Relaxed structures from a DFT study of AlMe3 adsorbed on AlN(10-10), with one NH2 on each top Al and one H on each top N

They can include metastable forms and reference structures, such as a clean host or a free molecule. Learned potentials proposed many of the starting structures, and made any amorphous part.

A slab (Al49C3H45N60), relaxed in r2SCAN+rVV10 with the first 72 atoms held:
157
Lattice="10.556 0 0 -4.6852 8.7729 0 0 0 35" pbc="T T F"
H 1.182 0.505 5
H 3.92 1.971 5
H 6.657 3.428 5
H -1.161 4.895 5
H 1.577 6.352 5
H 4.315 7.818 5
H 2.739 0.37 5.476
H 5.476 1.83 5.475
H 8.215 3.294 5.476
H 0.396 4.754 5.475
H 3.135 6.218 5.476
H 5.872 7.679 5.476
N 1.778 0.233 5.77
N 4.515 1.695 5.77
N 7.253 3.156 5.771
N -0.566 4.62 5.77
N 2.173 6.081 5.771
N 4.91 7.544 5.77
H 8.093 1.277 6.665
H 0.274 2.738 6.665
H 3.012 4.201 6.665
H 5.75 5.662 6.665
H -2.068 7.125 6.665
H 0.67 8.586 6.665
Al 1.391 0.721 7.49
Al 4.128 2.183 7.49
Al 6.866 3.645 7.49
Al -0.952 5.107 7.49
Al 1.786 6.569 7.49
Al 4.524 8.031 7.49
N 8.298 0.921 7.607
N 0.48 2.384 7.607
N 3.218 3.846 7.607
N 5.955 5.308 7.607
N -1.863 6.77 7.607
N 0.875 8.232 7.607
N 3.023 0.95 8.423
N 5.761 2.412 8.423
N -2.057 3.875 8.423
N 0.681 5.337 8.423
N 3.418 6.799 8.423
N -4.4 8.261 8.423
Al 6.633 0.752 8.457
Al 9.371 2.214 8.457
Al 1.553 3.676 8.457
Al 4.29 5.138 8.457
Al 7.028 6.6 8.457
Al -0.79 8.062 8.457
Al 0.003 0.001 10.213
N 6.924 0.212 10.232
Al 2.741 1.463 10.213
N -0.894 1.674 10.232
Al 5.479 2.925 10.213
N 1.843 3.136 10.232
Al -2.339 4.387 10.213
N 4.581 4.598 10.232
Al 0.398 5.849 10.213
N -3.237 6.06 10.232
Al 3.136 7.311 10.213
N -0.499 7.522 10.232
Al 5.278 0.001 11.131
N 1.648 0.213 11.116
Al 8.016 1.463 11.131
N 4.386 1.676 11.116
Al 0.198 2.925 11.131
N 7.124 3.138 11.116
Al 2.936 4.387 11.131
N -0.695 4.6 11.116
Al 5.673 5.849 11.131
N 2.043 6.062 11.116
Al -2.145 7.311 11.131
N 4.781 7.524 11.116
Al 1.37 0.732 12.904
N 8.295 0.944 12.921
Al 4.109 2.194 12.906
N 0.475 2.406 12.919
Al 6.846 3.657 12.906
N 3.213 3.867 12.921
Al -0.973 5.119 12.909
N 5.951 5.33 12.918
Al 1.764 6.581 12.906
N -1.867 6.792 12.921
Al 4.502 8.042 12.906
N 0.871 8.254 12.918
Al 6.647 0.729 13.822
N 3.015 0.944 13.803
Al -1.17 2.195 13.819
N 5.757 2.406 13.804
Al 1.566 3.657 13.819
N -2.065 3.868 13.81
Al 4.307 5.117 13.822
N 0.675 5.331 13.81
Al 7.042 6.577 13.824
N 3.41 6.79 13.804
Al -0.772 8.041 13.824
N -4.406 8.255 13.803
Al 10.54 0.02 15.575
N 6.92 0.209 15.608
Al 2.732 1.488 15.575
N -0.89 1.685 15.612
Al 5.465 2.947 15.579
N 1.835 3.14 15.612
Al -2.351 4.409 15.588
N 4.588 4.602 15.608
Al 0.383 5.869 15.588
N 7.316 6.054 15.611
Al 3.123 7.333 15.579
N -0.49 7.523 15.611
N 1.658 0.192 16.408
N 4.397 1.66 16.419
N 7.134 3.113 16.436
N -0.684 4.578 16.442
N 2.057 6.039 16.436
N 4.786 7.505 16.42
Al 8.03 1.427 16.539
Al 0.2 2.922 16.529
Al 2.959 4.356 16.538
Al -2.129 7.283 16.536
Al 5.684 5.842 16.557
Al 0.594 8.761 16.558
H 1.53 0.432 17.391
H 4.157 2.029 17.353
H 6.956 3.383 17.406
H -0.908 4.995 17.363
H 1.932 6.335 17.407
H 4.613 7.91 17.353
N 8.375 0.844 18.235
N 3.253 3.743 18.234
N -1.842 6.748 18.234
N 5.832 5.486 18.327
N 0.809 8.441 18.328
N 0.457 2.441 18.352
H 0.015 1.533 18.518
H 1.458 2.307 18.519
H 7.597 0.282 18.581
H 4.154 4.076 18.579
H 6.518 4.949 18.839
H -2.626 6.465 18.805
H -1.167 7.24 18.8
H 0.882 7.572 18.838
H 8.205 3.933 18.924
H 0.784 5.598 18.92
H 5.32 0.403 19
H 8.563 1.52 18.965
H 2.588 3.963 18.966
H 5.311 6.035 18.998
C 0.81 5.22 19.948
Al -0.075 3.433 20.047
C 8.505 3.696 19.95
H 7.867 2.884 20.311
H 1.839 5.294 20.311
H 0.215 5.921 20.545
H -2.299 4.58 20.55
H 0.129 1.198 21.358
H 1.676 2.034 21.361
C 0.593 2.19 21.425
H 0.396 2.551 22.439

A slab (Al49C3H45N60), relaxed in r2SCAN+rVV10 with the first 72 atoms held:
157
Lattice="10.556 0 0 -4.6852 8.7729 0 0 0 35" pbc="T T F"
H 1.182 0.505 5
H 3.92 1.971 5
H 6.657 3.428 5
H -1.161 4.895 5
H 1.577 6.352 5
H 4.315 7.818 5
H 2.739 0.37 5.476
H 5.476 1.83 5.475
H 8.215 3.294 5.476
H 0.396 4.754 5.475
H 3.135 6.218 5.476
H 5.872 7.679 5.476
N 1.778 0.233 5.77
N 4.515 1.695 5.77
N 7.253 3.156 5.771
N -0.566 4.62 5.77
N 2.173 6.081 5.771
N 4.91 7.544 5.77
H 8.093 1.277 6.665
H 0.274 2.738 6.665
H 3.012 4.201 6.665
H 5.75 5.662 6.665
H -2.068 7.125 6.665
H 0.67 8.586 6.665
Al 1.391 0.721 7.49
Al 4.128 2.183 7.49
Al 6.866 3.645 7.49
Al -0.952 5.107 7.49
Al 1.786 6.569 7.49
Al 4.524 8.031 7.49
N 8.298 0.921 7.607
N 0.48 2.384 7.607
N 3.218 3.846 7.607
N 5.955 5.308 7.607
N -1.863 6.77 7.607
N 0.875 8.232 7.607
N 3.023 0.95 8.423
N 5.761 2.412 8.423
N -2.057 3.875 8.423
N 0.681 5.337 8.423
N 3.418 6.799 8.423
N -4.4 8.261 8.423
Al 6.633 0.752 8.457
Al 9.371 2.214 8.457
Al 1.553 3.676 8.457
Al 4.29 5.138 8.457
Al 7.028 6.6 8.457
Al -0.79 8.062 8.457
Al 0.003 0.001 10.213
N 6.924 0.212 10.232
Al 2.741 1.463 10.213
N -0.894 1.674 10.232
Al 5.479 2.925 10.213
N 1.843 3.136 10.232
Al -2.339 4.387 10.213
N 4.581 4.598 10.232
Al 0.398 5.849 10.213
N -3.237 6.06 10.232
Al 3.136 7.311 10.213
N -0.499 7.522 10.232
Al 5.278 0.001 11.131
N 1.648 0.213 11.116
Al 8.016 1.463 11.131
N 4.386 1.676 11.116
Al 0.198 2.925 11.131
N 7.124 3.138 11.116
Al 2.936 4.387 11.131
N -0.695 4.6 11.116
Al 5.673 5.849 11.131
N 2.043 6.062 11.116
Al -2.145 7.311 11.131
N 4.781 7.524 11.116
Al 1.37 0.731 12.903
N 8.294 0.943 12.919
Al 4.108 2.194 12.906
N 0.476 2.407 12.919
Al 6.847 3.659 12.905
N 3.214 3.868 12.919
Al -0.973 5.117 12.91
N 5.955 5.332 12.92
Al 1.761 6.581 12.905
N -1.864 6.79 12.924
Al 4.503 8.041 12.905
N 0.867 8.253 12.921
Al 6.646 0.733 13.817
N 3.017 0.938 13.8
Al -1.17 2.194 13.821
N 5.758 2.409 13.799
Al 1.568 3.658 13.82
N -2.065 3.868 13.814
Al 4.307 5.121 13.819
N 0.671 5.333 13.817
Al -3.508 6.577 13.827
N 3.404 6.79 13.796
Al -0.774 8.037 13.83
N -4.403 8.251 13.798
Al 10.541 0.023 15.57
N 6.91 0.213 15.602
Al 2.723 1.485 15.57
N -0.892 1.683 15.607
Al 5.466 2.956 15.571
N 1.848 3.144 15.604
Al 8.202 4.394 15.595
N 4.597 4.613 15.604
Al 0.385 5.867 15.597
N -3.221 6.055 15.625
Al 3.118 7.337 15.569
N -0.497 7.521 15.637
N 1.656 0.187 16.422
N 4.385 1.679 16.399
N 7.13 3.101 16.443
N -0.688 4.574 16.447
N 2.055 6.043 16.437
N 4.781 7.506 16.389
Al 5.276 0.022 16.541
Al 8.035 1.416 16.546
Al 0.224 2.898 16.541
Al 2.968 4.36 16.54
Al 5.683 5.863 16.545
Al -2.137 7.289 16.549
H 4.157 2.048 17.335
H 4.56 7.919 17.314
H 1.421 0.559 17.353
H 6.941 3.399 17.405
H -0.837 4.853 17.421
H 1.938 6.335 17.409
N 8.414 0.782 18.203
N 0.589 2.374 18.247
N 3.366 3.831 18.24
N 5.958 5.559 18.303
N 0.653 8.559 18.34
N -1.879 7.018 18.413
H 4.295 4.128 18.535
H 1.546 2.498 18.559
H -1.191 7.769 18.609
H 9.244 1.093 18.69
H 6.782 5.188 18.752
H -2.768 7.332 18.811
H 5.324 0.598 18.945
H 7.681 0.6 18.872
H 1.025 5.335 18.892
H 1.03 7.788 18.871
H -0.004 2.664 19.014
H 8.396 3.455 18.956
H 2.74 4.037 19.008
H 5.354 5.934 19.02
C 8.37 4.027 19.89
C 0.637 5.584 19.885
Al -1.341 5.836 19.971
H 7.34 3.973 20.259
H 1.231 6.417 20.279
H 0.89 4.722 20.516
H -1.602 3.427 20.602
C -1.988 6.931 21.479
H -3.075 7.077 21.461
H -1.54 7.932 21.499
H -1.76 6.473 22.447

A slab (Al49C3H45N60), relaxed in r2SCAN+rVV10 with the first 72 atoms held:
157
Lattice="10.556 0 0 -4.6852 8.7729 0 0 0 35" pbc="T T F"
H 1.182 0.505 5
H 3.92 1.971 5
H 6.657 3.428 5
H -1.161 4.895 5
H 1.577 6.352 5
H 4.315 7.818 5
H 2.739 0.37 5.476
H 5.476 1.83 5.475
H 8.215 3.294 5.476
H 0.396 4.754 5.475
H 3.135 6.218 5.476
H 5.872 7.679 5.476
N 1.778 0.233 5.77
N 4.515 1.695 5.77
N 7.253 3.156 5.771
N -0.566 4.62 5.77
N 2.173 6.081 5.771
N 4.91 7.544 5.77
H 8.093 1.277 6.665
H 0.274 2.738 6.665
H 3.012 4.201 6.665
H 5.75 5.662 6.665
H -2.068 7.125 6.665
H 0.67 8.586 6.665
Al 1.391 0.721 7.49
Al 4.128 2.183 7.49
Al 6.866 3.645 7.49
Al -0.952 5.107 7.49
Al 1.786 6.569 7.49
Al 4.524 8.031 7.49
N 8.298 0.921 7.607
N 0.48 2.384 7.607
N 3.218 3.846 7.607
N 5.955 5.308 7.607
N -1.863 6.77 7.607
N 0.875 8.232 7.607
N 3.023 0.95 8.423
N 5.761 2.412 8.423
N -2.057 3.875 8.423
N 0.681 5.337 8.423
N 3.418 6.799 8.423
N -4.4 8.261 8.423
Al 6.633 0.752 8.457
Al 9.371 2.214 8.457
Al 1.553 3.676 8.457
Al 4.29 5.138 8.457
Al 7.028 6.6 8.457
Al -0.79 8.062 8.457
Al 0.003 0.001 10.213
N 6.924 0.212 10.232
Al 2.741 1.463 10.213
N -0.894 1.674 10.232
Al 5.479 2.925 10.213
N 1.843 3.136 10.232
Al -2.339 4.387 10.213
N 4.581 4.598 10.232
Al 0.398 5.849 10.213
N -3.237 6.06 10.232
Al 3.136 7.311 10.213
N -0.499 7.522 10.232
Al 5.278 0.001 11.131
N 1.648 0.213 11.116
Al 8.016 1.463 11.131
N 4.386 1.676 11.116
Al 0.198 2.925 11.131
N 7.124 3.138 11.116
Al 2.936 4.387 11.131
N -0.695 4.6 11.116
Al 5.673 5.849 11.131
N 2.043 6.062 11.116
Al -2.145 7.311 11.131
N 4.781 7.524 11.116
Al 1.37 0.733 12.909
N 8.294 0.944 12.918
Al 4.107 2.195 12.906
N 0.476 2.406 12.921
Al 6.845 3.655 12.906
N 3.213 3.868 12.918
Al -0.972 5.118 12.904
N 5.952 5.33 12.921
Al 1.767 6.581 12.906
N -1.867 6.793 12.919
Al 4.503 8.044 12.906
N 0.87 8.254 12.921
Al 6.65 0.731 13.822
N 3.018 0.945 13.81
Al 9.385 2.19 13.824
N 5.753 2.404 13.804
Al 1.571 3.655 13.824
N -2.063 3.869 13.803
Al 4.304 5.116 13.822
N 0.673 5.33 13.803
Al -3.513 6.582 13.819
N 3.414 6.792 13.804
Al -0.777 8.043 13.819
N -4.408 8.254 13.81
Al -0.009 0.023 15.588
N 6.931 0.215 15.608
Al 2.726 1.483 15.588
N 9.659 1.668 15.611
Al 5.465 2.947 15.579
N 1.853 3.137 15.611
Al 8.197 4.407 15.575
N 4.577 4.596 15.608
Al 0.389 5.874 15.575
N -3.233 6.071 15.612
Al 3.122 7.333 15.579
N -0.508 7.526 15.612
N 1.658 0.192 16.442
N 4.399 1.653 16.436
N 7.129 3.119 16.42
N -0.684 4.578 16.408
N 2.054 6.046 16.419
N 4.791 7.499 16.436
Al 0.214 2.896 16.536
Al 5.687 5.813 16.539
Al -2.142 7.308 16.529
Al 0.616 8.743 16.539
Al 8.027 1.456 16.557
Al 2.937 4.375 16.557
H 1.435 0.609 17.363
H 4.274 1.949 17.407
H 6.955 3.524 17.353
H -0.813 4.819 17.391
H 1.814 6.416 17.353
H 4.614 7.768 17.407
N 0.5 2.361 18.233
N 6.034 5.229 18.235
N 0.909 8.13 18.235
N 8.173 1.1 18.328
N 3.151 4.056 18.328
N -1.886 6.828 18.351
H -2.329 5.921 18.518
H -0.885 6.692 18.518
H 5.255 4.669 18.581
H 1.809 8.465 18.58
H 8.854 0.558 18.839
H -0.283 2.074 18.802
H 1.175 2.851 18.802
H 3.224 3.188 18.839
H 3.122 1.215 18.921
H 5.865 8.319 18.923
H 7.658 1.655 18.999
H 2.975 4.792 18.999
H 6.222 5.906 18.965
H 0.243 8.35 18.965
C 3.151 0.837 19.948
C 6.163 8.082 19.95
Al -2.416 7.821 20.047
H 4.18 0.914 20.31
H 5.526 7.269 20.31
H 2.555 1.535 20.547
H 0.044 0.192 20.55
H -2.218 5.586 21.356
H -0.667 6.414 21.355
C -1.749 6.575 21.422
H -1.941 6.936 22.438

A slab (Al48H36N60), relaxed in r2SCAN+rVV10 with the first 72 atoms held:
144
Lattice="10.556 0 0 -4.6852 8.7729 0 0 0 31" pbc="T T F"
H 1.182 0.505 5
H 3.92 1.971 5
H 6.657 3.428 5
H -1.161 4.895 5
H 1.577 6.352 5
H 4.315 7.818 5
H 2.739 0.37 5.476
H 5.476 1.83 5.475
H 8.215 3.294 5.476
H 0.396 4.754 5.475
H 3.135 6.218 5.476
H 5.872 7.679 5.476
N 1.778 0.233 5.77
N 4.515 1.695 5.77
N 7.253 3.156 5.771
N -0.566 4.62 5.77
N 2.173 6.081 5.771
N 4.91 7.544 5.77
H 8.093 1.277 6.665
H 0.274 2.738 6.665
H 3.012 4.201 6.665
H 5.75 5.662 6.665
H -2.068 7.125 6.665
H 0.67 8.586 6.665
Al 1.391 0.721 7.49
Al 4.128 2.183 7.49
Al 6.866 3.645 7.49
Al -0.952 5.107 7.49
Al 1.786 6.569 7.49
Al 4.524 8.031 7.49
N 8.298 0.921 7.607
N 0.48 2.384 7.607
N 3.218 3.846 7.607
N 5.955 5.308 7.607
N -1.863 6.77 7.607
N 0.875 8.232 7.607
N 3.023 0.95 8.423
N 5.761 2.412 8.423
N -2.057 3.875 8.423
N 0.681 5.337 8.423
N 3.418 6.799 8.423
N -4.4 8.261 8.423
Al 6.633 0.752 8.457
Al 9.371 2.214 8.457
Al 1.553 3.676 8.457
Al 4.29 5.138 8.457
Al 7.028 6.6 8.457
Al -0.79 8.062 8.457
Al 0.003 0.001 10.213
N 6.924 0.212 10.232
Al 2.741 1.463 10.213
N -0.894 1.674 10.232
Al 5.479 2.925 10.213
N 1.843 3.136 10.232
Al -2.339 4.387 10.213
N 4.581 4.598 10.232
Al 0.398 5.849 10.213
N -3.237 6.06 10.232
Al 3.136 7.311 10.213
N -0.499 7.522 10.232
Al 5.278 0.001 11.131
N 1.648 0.213 11.116
Al 8.016 1.463 11.131
N 4.386 1.676 11.116
Al 0.198 2.925 11.131
N 7.124 3.138 11.116
Al 2.936 4.387 11.131
N -0.695 4.6 11.116
Al 5.673 5.849 11.131
N 2.043 6.062 11.116
Al -2.145 7.311 11.131
N 4.781 7.524 11.116
Al 1.371 0.733 12.904
N 8.294 0.943 12.92
Al 4.108 2.195 12.907
N 0.476 2.407 12.919
Al 6.845 3.658 12.906
N 3.214 3.867 12.921
Al -0.973 5.118 12.907
N 5.951 5.33 12.922
Al 1.764 6.58 12.904
N -1.867 6.791 12.921
Al 4.504 8.041 12.907
N 0.869 8.255 12.919
Al 6.647 0.732 13.82
N 3.017 0.943 13.805
Al -1.171 2.195 13.82
N 5.754 2.407 13.807
Al 1.569 3.655 13.822
N -2.066 3.869 13.807
Al 4.305 5.116 13.826
N 0.674 5.33 13.805
Al -3.511 6.579 13.826
N 3.408 6.788 13.8
Al -0.776 8.041 13.822
N -4.402 8.255 13.8
Al -0.007 0.028 15.573
N 6.916 0.216 15.607
Al 2.726 1.484 15.579
N -0.891 1.684 15.607
Al 5.474 2.946 15.585
N 1.848 3.14 15.611
Al 8.198 4.401 15.585
N 4.586 4.596 15.62
Al 0.385 5.871 15.58
N 7.32 6.056 15.619
Al 3.116 7.333 15.574
N -0.503 7.523 15.611
N 1.663 0.191 16.436
N 4.397 1.658 16.424
N 7.139 3.106 16.441
N -0.689 4.58 16.425
N 2.051 6.036 16.437
N 4.79 7.505 16.386
Al 8.036 1.426 16.547
Al 0.212 2.908 16.537
Al 5.676 5.844 16.542
Al -2.137 7.287 16.55
Al 0.6 8.752 16.537
Al 2.953 4.367 16.55
H 4.583 7.893 17.318
H 1.425 0.554 17.37
H 4.173 1.955 17.378
H 6.949 3.461 17.387
H -0.812 4.93 17.379
H 1.881 6.435 17.371
N 8.341 0.854 18.236
N 0.521 2.402 18.263
N 3.224 3.845 18.287
N 5.917 5.391 18.303
N -1.856 6.767 18.286
N 0.847 8.216 18.263
H 1.452 2.611 18.61
H -2.25 5.91 18.648
H 0.154 7.561 18.612
H 7.732 0.234 18.747
H 9.196 1.017 18.746
H 4.154 3.694 18.654
H 5.05 5.297 18.819
H 6.474 6.058 18.822
H 5.732 0.106 19
H -0.14 2.606 19
H 2.666 4.234 19.035
H -1.875 7.445 19.036
